Relaxed surfaces of Zr6O2N (P-31m)

Miller indices refer to the conventional cell with roughly a = 5.7 Å, c = 5.2 Å. A slab's termination, or an adsorbate's site, needn't be the most stable one. Unless it was free, the lattice is the bulk crystal's, which may come from another functional.

A (0001) slab (2 N, 4 O and 12 Zr atoms), relaxed in RPBE:
18
Lattice="5.6817 0 0 -2.8408 4.9205 0 0 0 25.5212" pbc="T T F"
O 2.841 1.64 7.85
Zr 3.819 0.078 8.86
Zr 0.999 1.574 8.86
Zr 3.704 3.268 8.86
N 0 0 10.185
Zr 1.869 0.004 11.421
Zr 4.744 1.617 11.421
Zr 1.91 3.3 11.421
O 2.841 1.64 12.747
O 0 3.28 12.774
Zr 0.931 1.62 14.1
Zr -1.903 3.304 14.1
Zr 0.972 4.917 14.1
N 0 0 15.336
Zr -0.863 1.652 16.661
Zr 1.842 3.347 16.661
Zr -0.978 4.842 16.661
O 0 3.28 17.671

A (0001) slab with H added as an adsorbate (1 H, 6 N, 12 O and 36 Zr atoms), relaxed in RPBE with the first 30 atoms held:
55
Lattice="0 9.841 0 -8.5225 4.9205 0 0 0 25.5212" pbc="T T F"
O -2.841 1.64 6.6
O -5.682 6.561 6.6
O 0 6.561 6.6
Zr -1.977 3.268 7.61
Zr -4.703 4.999 7.61
Zr -7.523 6.494 7.61
Zr -1.842 6.494 7.61
Zr -4.818 8.189 7.61
Zr -7.544 9.919 7.61
Zr -1.863 9.919 7.61
Zr -4.682 11.415 7.61
Zr -7.659 13.109 7.61
N 0 0 8.935
N -2.841 4.92 8.935
N -5.682 9.841 8.935
Zr -0.937 1.617 10.171
Zr -3.772 3.3 10.171
Zr -6.654 4.924 10.171
Zr -0.972 4.924 10.171
Zr -3.778 6.537 10.171
Zr -6.613 8.221 10.171
Zr -0.931 8.221 10.171
Zr -3.813 9.845 10.171
Zr -6.619 11.457 10.171
O -2.841 1.64 11.497
O -5.682 3.28 11.524
O 0 3.28 11.524
O -5.682 6.561 11.497
O 0 6.561 11.497
O -2.841 8.201 11.524
Zr -1.901 3.303 12.844
Zr -4.712 4.915 12.844
Zr -7.59 6.539 12.85
Zr -1.91 6.543 12.844
Zr -1.868 9.839 12.85
Zr -7.587 13.145 12.85
Zr -4.744 8.224 12.866
Zr -7.551 9.837 12.866
Zr -4.75 11.462 12.866
N 0 0 14.079
N -2.841 4.921 14.075
N -5.682 9.841 14.094
Zr -0.864 1.643 15.407
Zr -3.842 3.358 15.397
Zr -6.669 4.847 15.407
Zr -0.988 4.835 15.397
Zr -3.694 6.568 15.397
Zr -6.691 8.28 15.428
Zr -0.991 8.272 15.407
Zr -3.826 9.747 15.429
Zr -6.529 11.496 15.428
O -5.656 3.293 16.426
O -0.024 3.297 16.426
O -2.844 8.172 16.426
H -5.683 9.841 16.607

A (0001) slab with H added as an adsorbate (1 H, 6 N, 12 O and 36 Zr atoms), relaxed in RPBE with the first 30 atoms held:
55
Lattice="0 9.841 0 -8.5225 4.9205 0 0 0 25.5212" pbc="T T F"
O -2.841 1.64 6.6
O -5.682 6.561 6.6
O 0 6.561 6.6
Zr -1.977 3.268 7.61
Zr -4.703 4.999 7.61
Zr -7.523 6.494 7.61
Zr -1.842 6.494 7.61
Zr -4.818 8.189 7.61
Zr -7.544 9.919 7.61
Zr -1.863 9.919 7.61
Zr -4.682 11.415 7.61
Zr -7.659 13.109 7.61
N 0 0 8.935
N -2.841 4.92 8.935
N -5.682 9.841 8.935
Zr -0.937 1.617 10.171
Zr -3.772 3.3 10.171
Zr -6.654 4.924 10.171
Zr -0.972 4.924 10.171
Zr -3.778 6.537 10.171
Zr -6.613 8.221 10.171
Zr -0.931 8.221 10.171
Zr -3.813 9.845 10.171
Zr -6.619 11.457 10.171
O -2.841 1.64 11.497
O -5.682 3.28 11.524
O 0 3.28 11.524
O -5.682 6.561 11.497
O 0 6.561 11.497
O -2.841 8.201 11.524
Zr -4.7 4.923 12.849
Zr -4.74 8.216 12.842
Zr -7.549 9.828 12.837
Zr -4.751 11.458 12.84
Zr -1.909 3.295 12.867
Zr -7.588 6.534 12.853
Zr -1.905 6.537 12.869
Zr -1.871 9.83 12.856
Zr -7.585 13.152 12.861
N -8.506 4.922 14.102
N -2.851 4.933 14.124
N -5.677 9.827 14.073
Zr -0.86 1.647 15.398
Zr -3.872 3.399 15.428
Zr -0.977 4.845 15.416
Zr -6.588 4.853 15.416
Zr -6.685 8.279 15.396
Zr -0.981 8.299 15.433
Zr -3.821 9.785 15.393
Zr -6.576 11.471 15.368
Zr -3.686 6.619 15.475
H -4.596 5.143 16.403
O -8.518 8.2 16.419
O -2.825 8.25 16.436
O -5.777 13.003 16.416

A (0001) slab with H added as an adsorbate (1 H, 6 N, 12 O and 36 Zr atoms), relaxed in RPBE with the first 30 atoms held:
55
Lattice="0 9.841 0 -8.5225 4.9205 0 0 0 25.5212" pbc="T T F"
O -2.841 1.64 6.6
O -5.682 6.561 6.6
O 0 6.561 6.6
Zr -1.977 3.268 7.61
Zr -4.703 4.999 7.61
Zr -7.523 6.494 7.61
Zr -1.842 6.494 7.61
Zr -4.818 8.189 7.61
Zr -7.544 9.919 7.61
Zr -1.863 9.919 7.61
Zr -4.682 11.415 7.61
Zr -7.659 13.109 7.61
N 0 0 8.935
N -2.841 4.92 8.935
N -5.682 9.841 8.935
Zr -0.937 1.617 10.171
Zr -3.772 3.3 10.171
Zr -6.654 4.924 10.171
Zr -0.972 4.924 10.171
Zr -3.778 6.537 10.171
Zr -6.613 8.221 10.171
Zr -0.931 8.221 10.171
Zr -3.813 9.845 10.171
Zr -6.619 11.457 10.171
O -2.841 1.64 11.497
O -5.682 3.28 11.524
O 0 3.28 11.524
O -5.682 6.561 11.497
O 0 6.561 11.497
O -2.841 8.201 11.524
Zr -4.713 4.918 12.849
Zr -7.589 6.543 12.849
Zr -4.744 8.221 12.849
Zr -1.905 3.311 12.855
Zr -1.905 6.543 12.855
Zr -7.555 9.84 12.855
Zr -1.862 9.836 12.855
Zr -4.755 11.456 12.855
Zr -7.585 13.14 12.855
N -2.833 4.934 14.099
N -5.697 9.841 14.099
N -8.515 14.748 14.099
Zr -0.874 1.657 15.39
Zr -3.839 3.335 15.39
Zr -0.959 4.841 15.429
Zr -6.65 4.873 15.402
Zr -3.737 6.566 15.402
Zr -6.659 8.243 15.402
Zr -1.01 8.251 15.429
Zr -3.81 9.77 15.39
Zr -6.554 11.511 15.429
O -0.005 3.248 16.421
O -5.651 3.292 16.421
H -5.682 6.561 16.427
O -2.867 8.222 16.421
